Relaxed structures: amorphous Ge30Te39S26Se5

A learned potential made each cell by melting and quenching, and DFT then relaxed it at 0 K.

A cell of the glass, with its volume free (30 Ge, 26 S, 5 Se and 39 Te atoms), relaxed in r2SCAN+rVV10:
100
Lattice="14.6348 0 0 0 14.6348 0 0 0 14.6348" pbc="T T T"
Te 1.724 7.985 0.413
Te 1.534 0.359 0.5
Ge 1.802 5.381 0.498
S 8.861 13.054 0.598
Ge 4.929 3.254 0.828
S 6.107 5.262 0.878
Ge 7.536 8.328 1.09
Ge 6.801 12.231 1.113
Te 8.626 2.195 1.293
S 12.216 13.871 1.289
Ge 1.356 12.515 1.434
Te 13.818 8.326 1.565
Ge 13.471 11.994 1.586
Se 5.553 14.229 1.6
Ge 13.167 2.299 1.893
S 13.107 4.575 1.928
Te 9.378 6.038 2.592
Te 2.879 4.284 2.68
Te 7.119 10.304 2.822
Ge 2.112 1.669 2.905
Te 6.588 2.64 3.106
Ge 11.928 14.311 3.482
Te 2.738 11.829 3.553
Ge 12.436 11.168 3.687
Ge 4.457 13.766 3.68
Se 11.368 9.066 3.778
Te 11.002 2.078 3.871
Ge 7.384 5.035 3.996
Te 2.164 8.283 3.973
S 0.05 2.075 4.074
Se 5.482 6.465 4.276
S 10.862 12.62 4.423
S 3.662 1.079 4.513
Te 11.136 5.733 4.713
Te 14.305 14.387 4.687
Te 0.023 6.78 4.816
S 14.03 10.828 5.247
Te 6.129 12.76 5.362
Ge 13.089 8.787 5.455
S 8.292 8.299 5.91
S 8.028 4.559 6.056
Te 7.657 0.299 6.205
Ge 6.26 7.553 6.252
Ge 2.95 8.3 6.41
Ge 11.808 2.296 6.492
S 4.928 9.317 6.639
Ge 9.422 6.377 6.716
S 2.801 6.13 7.013
Te 1.164 2.773 7.177
Te 13.462 4.202 7.265
S 11.744 8.784 7.279
Te 12.65 0.059 7.485
S 1.509 9.589 7.544
S 3.931 0.662 7.695
Te 9.553 2.563 7.873
S 6.281 6.439 8.231
Ge 6.114 0.507 8.299
S 1.856 12.755 8.464
Te 9.546 11.574 8.581
Ge 4.155 6.067 8.765
S 13.18 11.678 8.814
S 5.856 13.017 9.011
Ge 12.411 7.769 9.179
Te 10.879 5.694 9.338
S 14.492 6.936 9.385
Ge 2.65 14.628 9.444
Ge 1.416 8.549 9.497
Te 11.124 1.138 9.695
Te 0.942 1.965 9.806
Te 6.711 2.564 9.898
Te 4.153 3.646 9.858
Ge 0.438 11.943 9.981
Ge 7.49 11.981 10.106
Ge 11.516 11.169 10.239
S 3.298 7.564 10.278
Te 5.847 9.934 10.42
S 11.792 9.061 10.945
S 1.023 10.074 11.09
Te 12.523 4.175 11.284
S 14.608 13.473 11.521
Te 7.144 6.129 11.646
Te 3.874 14.133 11.655
S 7.816 13.309 11.848
Te 11.587 12.684 12.43
Te 9.812 3.042 12.5
Ge 6.268 9.924 12.935
Te 13.039 6.354 13.012
Ge 1.729 13.446 12.974
Te 3.22 4.678 13.055
Te 9.334 5.683 13.184
Ge 9.172 12.172 13.228
Te 14.062 2.38 13.389
Te 8.821 9.52 13.407
Te 7.252 2.028 13.53
Ge 5.396 6.045 13.575
S 5.534 11.765 13.96
Se 1.989 11.332 14.078
Se 5.074 8.367 14.329
Te 12.784 10.222 14.427
Ge 14.16 4.633 14.58

A cell of the glass, with its volume free (30 Ge, 26 S, 5 Se and 39 Te atoms), relaxed in r2SCAN+rVV10:
100
Lattice="14.5439 0 0 0 14.5439 0 0 0 14.5439" pbc="T T T"
S 14.052 3.72 0.004
Ge 13.218 5.838 0.022
Se 14.167 12.658 0.364
Ge 4.618 3.058 0.629
S 11.061 5.858 0.612
Te 3.003 10.508 0.57
Ge 6.964 0.861 0.673
Te 5.184 5.542 1.229
Te 7.754 4.374 1.439
Te 6.351 9.487 1.36
Te 8.959 10.392 1.373
Te 9.404 1.534 1.529
Te 0.226 7.277 1.546
Ge 5.042 11.881 1.578
Ge 12.397 13.557 1.699
Ge 1.252 11.929 1.892
Te 5.127 1.35 2.523
S 2.298 13.609 2.847
Ge 10.999 5.742 2.904
Te 1.445 2.781 3.021
S 11.357 12.031 3.035
S 0.061 10.506 3.234
S 13.131 0.328 3.298
Te 12.19 8.069 3.253
Ge 9.099 13.037 3.271
Te 8.503 6.165 3.492
Te 12.053 3.544 3.624
Te 3.644 8.199 3.579
Ge 3.871 12.192 3.835
Ge 14.458 4.82 4
Te 4.895 4.129 4.455
Ge 1.604 9.693 4.614
Te 5.889 9.525 4.787
S 8.513 11.366 4.937
Ge 12.32 13.383 4.935
S 5.348 13.554 4.872
Se 9.994 0.031 5.253
Te 3.02 6.035 5.376
Ge 1.803 2.18 5.488
Ge 12.986 8.22 5.745
Se 2.604 11.408 5.793
S 0.809 0.185 5.898
S 0.68 8.206 6.007
Te 9.03 8.064 6.393
Te 4.234 2.439 6.517
S 12.416 10.234 6.523
Ge 8.862 12.885 6.503
Te 0.513 4.124 6.674
Ge 5.467 12.82 6.973
Te 9.871 3.744 7.087
S 12.657 6.614 7.248
Te 5.803 10.272 7.51
Ge 12.579 3.357 7.605
Ge 10.525 9.808 7.645
S 7.26 14.039 7.568
Te 7.115 4.327 7.697
Ge 10.425 6.235 7.65
Ge 14.54 0.457 7.945
S 12.426 1.077 7.894
Te 4.622 6.87 7.96
Se 3.518 13.679 8.054
S 9.97 11.913 8.199
S 14.404 12.984 8.912
Te 1.775 10.217 9.003
S 1.418 1.738 9.102
Te 2.438 7.652 9.649
S 12.967 4.098 9.754
Ge 3.348 12.165 9.921
Ge 10.78 8.991 9.986
Ge 7.033 3.349 10.123
Te 6.506 7.324 10.093
Te 10.217 6.465 10.229
Te 5.293 1.419 10.281
S 12.976 9.28 10.331
Te 9.361 0.054 10.54
Ge 0.021 2.781 10.509
Te 5.839 11.647 10.506
Ge 14.45 13.59 11.09
Ge 6.822 14.099 11.247
S 1.51 4.265 11.335
Te 9.323 10.714 11.322
Te 9.241 2.642 11.366
Te 5.831 5.133 11.612
Se 13.579 1.128 11.896
S 12.653 12.497 11.949
Ge 0.569 7.619 11.978
Te 2.317 13.367 11.999
Ge 13.11 10.321 12.306
S 13.107 6.551 12.495
Te 6.216 8.604 12.906
S 0.579 9.774 12.968
Te 8.469 7.191 13.538
Ge 1.456 4.17 13.56
Ge 9.729 9.493 13.574
S 6.413 2.592 13.841
Te 6.463 13.277 13.776
S 2.784 2.438 14.054
Te 2.223 6.635 14.109
S 11.907 9.607 14.069
Te 10.84 14.444 14.348

A cell of the glass, with its volume free (30 Ge, 26 S, 5 Se and 39 Te atoms), relaxed in r2SCAN+rVV10:
100
Lattice="14.5239 0 0 0 14.5239 0 0 0 14.5239" pbc="T T T"
Ge 10.587 9.871 0.004
Te 9.775 2.453 0.052
Ge 2.626 12.394 1.037
Te 5.373 2.884 1.146
Te 6.244 10.737 1.125
Te 12.089 13.262 1.062
S 1.447 14.313 1.083
Te 9.638 11.977 1.257
S 10.134 8.147 1.369
Te 5.11 13.234 1.363
Ge 3.305 4.471 1.508
Ge 14.447 5.257 1.458
S 0.853 7.306 1.467
Ge 10.823 0.849 1.843
S 1.305 3.491 1.786
Te 6.081 6.76 2.065
S 12.413 2.318 2.488
Te 2.061 10.699 2.89
Te 9.827 5.019 2.974
S 13.025 9.498 3.221
Ge 1.151 0.093 3.323
Te 8.672 0.255 3.313
Te 3.771 6.179 3.406
Ge 14.232 7.636 3.366
Ge 10.874 8.874 3.371
Se 13.19 5.495 3.452
Te 5.785 9.716 3.701
Ge 7.46 5.458 3.887
Te 3.492 1.082 4.008
Ge 13.657 1.366 4.078
S 6.488 3.539 4.37
Te 9.899 11.037 4.425
Te 0.391 12.369 4.393
Ge 10.423 6.874 4.752
Te 5.327 12.243 4.834
S 0.973 7.881 5.215
S 14.031 2.968 5.605
Te 7.999 7.304 5.746
Te 12.543 14.141 5.65
Ge 8.891 0.794 5.882
Te 3.034 3.026 5.929
Te 9.998 3.152 5.993
Te 6.319 0.735 6.451
Ge 5.78 3.47 6.649
Te 12.012 6.069 6.667
Ge 13.836 7.925 6.794
Te 10.486 9.822 6.945
Te 4.396 7.521 7.147
Se 12.993 10.14 7.139
S 2.583 14.028 7.122
Te 6.162 11.185 7.236
Ge 13.247 1.669 7.282
S 1.914 10.729 7.444
Te 9.85 13.472 7.442
Ge 2.621 1.526 8.119
Ge 3.932 9.959 8.068
Te 8.056 5.646 8.254
Te 11.076 2.598 8.459
S 0.576 7.192 8.531
Ge 1.625 12.668 8.628
S 13.923 12.987 8.763
Ge 5.649 13.876 8.818
Ge 6.176 7.278 9.076
Te 0.397 2.095 9.254
Te 4.64 1.928 9.656
S 7.194 9.218 9.666
Te 8.171 13.234 9.822
S 3.679 9.529 10.244
S 7.979 3.863 10.337
Ge 13.807 7.078 10.351
S 12.057 8.476 10.391
S 2.806 12.91 10.481
S 3.34 5.429 10.635
S 12.974 5.013 10.724
Ge 13.048 13.484 10.821
Ge 9.08 1.148 10.902
S 0.422 10.279 10.926
S 11.504 11.868 11.094
Ge 5.259 6.439 11.2
Ge 5.666 9.974 11.191
Te 11.858 1.145 11.419
Ge 12.835 10.178 11.676
Ge 6.768 4.654 11.979
Ge 1.44 11.96 12.015
Te 6.102 12.346 12.026
Te 9.918 6.86 12.217
Se 0.682 7.216 12.259
S 1.148 3.245 12.524
Ge 3.095 4.303 12.535
Ge 14.296 5.045 12.529
Te 9.109 9.479 12.458
Se 14.475 13.613 12.705
Te 5.136 2.588 12.883
Te 5.274 8.233 13.074
Te 8.179 0.526 13.418
S 2.577 11.074 13.699
Te 8.239 5.528 13.944
Se 12.928 9.819 14.021
S 3.138 5.788 14.204
S 12.995 4.873 14.331

A cell of the glass, with its volume free (30 Ge, 26 S, 5 Se and 39 Te atoms), relaxed in r2SCAN+rVV10:
100
Lattice="14.6472 0 0 0 14.6472 0 0 0 14.6472" pbc="T T T"
Te 5.199 12.17 0.385
S 5.315 1.046 0.523
Te 14.228 8.177 0.577
Te 9.687 13.443 0.579
Te 0.018 14.469 0.604
S 10.256 4.556 0.666
Te 11.335 11.183 0.738
Ge 7.06 10.503 1.164
S 6.595 4.445 1.27
S 0.553 3.215 1.566
Te 3.29 9.569 1.935
Ge 8.619 3.81 2.043
Te 0.003 10.537 1.955
S 8.767 1.585 2.202
Te 11.865 7.557 2.204
Te 5.937 8.41 2.162
Ge 4.161 1.788 2.338
Te 2.925 6.538 2.38
Ge 8.44 12.124 2.44
Te 8.844 7.8 2.458
Te 2.739 14.137 2.504
Ge 2.511 3.724 2.681
Se 10.303 11.35 3.74
Te 6.589 13.326 3.816
Ge 7.41 1.104 3.934
Te 12.299 2.651 3.971
S 9.003 4.763 4.018
Te 12.039 14.521 3.961
S 5.523 2.267 4.137
Te 12.743 6.058 4.389
Ge 1.638 0.7 4.532
Ge 9.206 9.324 4.499
S 1.768 2.905 4.696
Te 0.545 7.221 4.754
Ge 10.012 3.079 5.154
S 7.136 9.925 5.174
S 0.223 12.222 5.409
Ge 14.195 14.353 5.351
Te 4.303 7.493 5.459
S 8.666 1.411 5.787
S 3.613 11.112 5.78
S 3.032 14.641 6.176
Te 10.812 8.586 6.448
Ge 2.157 12.615 6.478
Te 3.252 5.321 6.726
S 7.152 5.287 6.798
Ge 2.967 9.239 6.91
S 10.66 4.084 7.09
Te 0.431 8.727 7.145
Ge 7.481 10.646 7.277
Te 11.339 12.589 7.319
S 13.784 0.559 7.423
Te 7.018 13.149 7.617
Ge 9.865 10.535 7.906
Ge 5.38 4.71 8.066
Ge 8.825 4.749 8.139
Te 5.615 2.181 8.631
S 1.794 12.62 8.687
Te 6.383 8.812 8.828
S 2.192 1.724 8.941
Ge 0.741 14.595 8.865
Te 10.611 14.489 9.213
Se 12.917 6.142 9.356
S 9.219 6.562 9.383
Te 3.749 9.274 9.385
Ge 8.498 13.076 9.801
Te 8.02 2.802 9.865
S 5.354 5.841 10.04
S 13.658 2.792 10.384
Se 1.88 5.305 10.426
Ge 1.233 3.034 10.481
Te 9.487 10.695 10.498
Ge 10.966 6.065 10.699
S 14.463 13.949 10.814
Te 5.032 12.351 10.918
Ge 12.89 9.331 10.989
Ge 14.493 6.322 11.183
Ge 6.586 4.574 11.366
S 0.4 8.444 11.42
Se 10.678 3.775 11.498
Te 7.011 14.065 11.703
Ge 13.947 1.171 11.926
S 5.113 3.37 12.548
Te 11.24 7.764 12.592
Te 1.74 1.863 12.82
Se 7.808 5.985 12.816
Te 4.331 8.507 12.778
Ge 5.599 10.746 12.892
Te 12.566 11.523 12.854
S 1.903 11.388 13.216
Ge 9.252 4.185 13.368
Te 13.544 5.352 13.437
Te 8.065 10.017 13.442
S 8.279 2.172 13.486
Te 12.364 0.751 13.897
Ge 2.115 9.232 14.115
Ge 1.064 4.094 14.232
Ge 6.322 2.84 14.371
Ge 0.089 11.927 14.379
Te 3.254 5.541 14.457

A cell of the glass, with its volume free (30 Ge, 26 S, 5 Se and 39 Te atoms), relaxed in r2SCAN+rVV10:
100
Lattice="14.6885 0 0 0 14.6885 0 0 0 14.6885" pbc="T T T"
Te 3.616 10.755 0.139
S 0.045 4.797 0.191
Te 6.325 1.999 0.308
Te 10.713 3.135 0.742
Ge 7.498 9.074 0.713
Te 8.685 0.512 0.849
Ge 1.569 3.193 0.762
S 12.196 9.636 0.781
Ge 10.439 11.061 0.946
Se 0.248 12.531 1.113
Te 3.827 4.178 1.371
Ge 8.685 4.596 1.479
Te 12.009 5.685 1.499
Te 4.008 13.973 1.644
Te 5.591 7.492 1.668
Te 11.296 13.416 1.733
Ge 13.88 10.571 1.926
Te 0.794 8.438 2.082
S 8.819 10.174 2.229
Te 0.397 1.915 2.654
Te 6.228 12.586 2.667
Te 6.923 3.192 2.853
Te 9.731 6.407 2.944
Ge 2.658 10.046 3.361
Ge 8.982 1.426 3.495
Ge 2.919 12.56 3.549
Te 2.715 5.475 3.984
Te 4.831 8.713 4.008
S 13.097 10.973 3.991
Te 11.402 2.929 4.347
Ge 1.834 3.068 4.459
S 1.144 13.449 4.569
Te 4.04 1.707 4.767
Te 4.964 12.414 5.144
S 7.599 0.548 5.156
Ge 0.21 11.539 5.233
Te 13.257 4.825 5.428
S 1.602 9.825 5.392
S 8.372 11.74 5.595
Te 6.485 5.019 5.922
S 11.045 13.934 5.983
S 8.014 8.433 6.173
Ge 8.831 13.835 6.338
Ge 11.69 1.366 6.378
Ge 0.269 3.134 6.367
Te 1.447 6.434 6.389
Te 12.195 8.41 6.599
Se 14.012 0.968 6.753
S 13.915 12.062 7.163
Ge 4.049 2.188 7.3
Ge 8.61 10.273 7.308
Ge 7.98 6.534 7.414
S 9.881 5.385 7.476
S 4.539 8.716 7.544
S 4.106 0.054 8.028
S 10.585 2.277 8.096
Te 6.244 3.319 8.146
Ge 1.953 3.302 8.178
Te 11.081 10.376 8.151
S 2.776 11.851 8.182
Ge 11.462 6.691 8.402
Te 2.818 5.704 8.629
Se 8.058 14.033 8.566
Ge 0.679 11.347 8.698
S 13.134 5.251 8.895
S 0.928 9.111 8.882
Ge 3.071 9.738 8.88
S 7.274 10.757 9.045
Ge 5.977 8.943 9.284
Ge 9.841 0.682 9.442
Se 1.257 1.364 9.787
Te 7.055 6.702 9.837
Ge 3.547 0.467 10.125
Te 10.783 8.046 10.509
Te 11.531 13.726 10.473
S 14.52 12.17 10.552
Ge 12.931 5.178 11.121
Te 4.308 9.59 11.13
Te 5.017 2.298 11.151
Te 8.873 2.273 11.3
S 3.445 13.331 11.354
S 13.314 3.067 11.812
Te 10.51 5.57 11.836
Ge 0.795 2.587 11.858
S 2.2 4.296 11.875
Ge 1.191 13.588 11.865
S 14.226 6.841 11.951
Te 6.977 0.42 12.073
Ge 9.78 13.807 12.582
Se 0.427 9.852 12.887
Ge 1.032 5.733 13.126
Te 9.563 11.042 13.107
S 2.823 6.95 13.656
Te 6.808 11.011 13.71
Ge 1.402 11.867 13.758
Te 12.107 13.989 13.808
Te 1.325 1.093 13.862
Te 7.397 5.65 14.066
S 8.724 7.678 14.1
Ge 1.937 8.841 14.363

A cell of the glass, with its volume free (30 Ge, 26 S, 5 Se and 39 Te atoms), relaxed in r2SCAN+rVV10:
100
Lattice="14.5942 0 0 0 14.5942 0 0 0 14.5942" pbc="T T T"
S 6.889 10.955 0.132
S 8.085 7.705 0.277
S 12.676 0.888 0.362
Ge 8.067 3.11 0.509
Ge 3.395 7.231 0.626
Ge 6.223 8.905 0.585
S 3.217 12.192 0.55
Ge 4.871 5.191 1.033
Ge 5.412 12.437 0.994
Te 11.895 6.89 1.17
S 10.272 3.257 1.28
Se 3.528 3.284 1.461
Ge 14.389 6.197 1.476
Se 1.42 0.795 1.752
Te 2.201 9.29 1.864
Te 7.277 0.98 2.162
S 14.561 4.072 2.167
Ge 1.975 13.145 2.215
Te 7.138 5.012 2.394
Te 14.222 11.945 2.403
Te 9.481 13.918 2.414
S 5.796 8.346 2.718
Ge 2.025 4.143 3.091
Ge 0.94 7.467 3.386
Te 9.14 9.826 3.391
Ge 4.326 9.874 3.468
Te 5.69 12.223 3.573
S 2.743 6.157 3.722
Te 13.365 1.439 4.062
Te 6.198 3.265 4.463
Te 3.018 13.374 4.611
Te 8.584 7.528 4.833
S 2.089 2.873 4.929
Ge 10.049 14.536 4.875
Te 10.991 2.337 5.132
Se 13.658 5.443 5.305
Te 11.826 12.723 5.432
Ge 14.544 3.262 5.541
Te 0.786 9.135 5.459
Ge 10.214 10.69 5.598
Te 3.618 9.176 5.858
Te 11.908 8.727 6.04
Se 6.149 5.446 6.15
Ge 6.949 9.252 6.078
Te 0.58 13.939 6.141
S 8.176 14.484 6.072
Te 5.155 1.908 7.066
S 2.147 5.969 7.303
Ge 14.532 6.783 7.258
S 8.896 3.238 7.462
Te 8.601 10.708 7.629
Ge 6.737 3.799 7.777
Ge 8.841 1.026 7.899
Te 14.114 2.477 8.027
Te 5.886 7.725 8.056
Te 2.139 12.512 8.055
Ge 2.261 1.809 8.194
Te 12.698 10.027 8.332
Te 5.374 13.394 8.265
S 10.988 0.723 8.449
Te 10.194 6.467 8.874
Ge 1.907 5.259 9.372
Te 13.853 4.831 9.497
Ge 7.668 6.642 9.588
Te 7.423 0.136 9.827
S 2.929 3.37 9.858
S 6.739 4.601 9.891
Te 5.723 11.134 9.877
Ge 11.456 8.435 10.058
Te 1.641 14.442 10.103
Te 2.092 9.319 10.424
Ge 10.865 0.147 10.612
S 10.242 12.585 10.591
Ge 4.337 0.431 10.711
S 13.561 11.213 10.951
Te 3.137 6.866 11.08
S 12.899 0.764 11.334
Se 13.169 7.338 11.415
S 7.332 7.801 11.461
S 10.33 9.459 11.722
Ge 14.463 9.316 11.801
Ge 11.517 11.342 11.9
Te 4.752 12.69 12.039
Te 9.45 1.524 12.31
Te 1.226 2.224 12.523
S 9.581 5.32 12.758
Ge 11.916 1.843 13.072
S 12.623 3.994 13.148
Ge 7.623 6.355 13.144
Te 5.563 4.687 13.163
Te 3.742 1.23 13.344
S 0.571 13.188 13.337
S 4.58 8.49 13.742
Te 1.298 6.389 13.877
S 14.433 9.673 14.022
S 11.63 12.093 13.997
Te 6.46 14.318 14.113
Ge 0.2 0.61 14.283
Ge 13.826 11.797 14.42
Ge 10.992 4.813 14.469
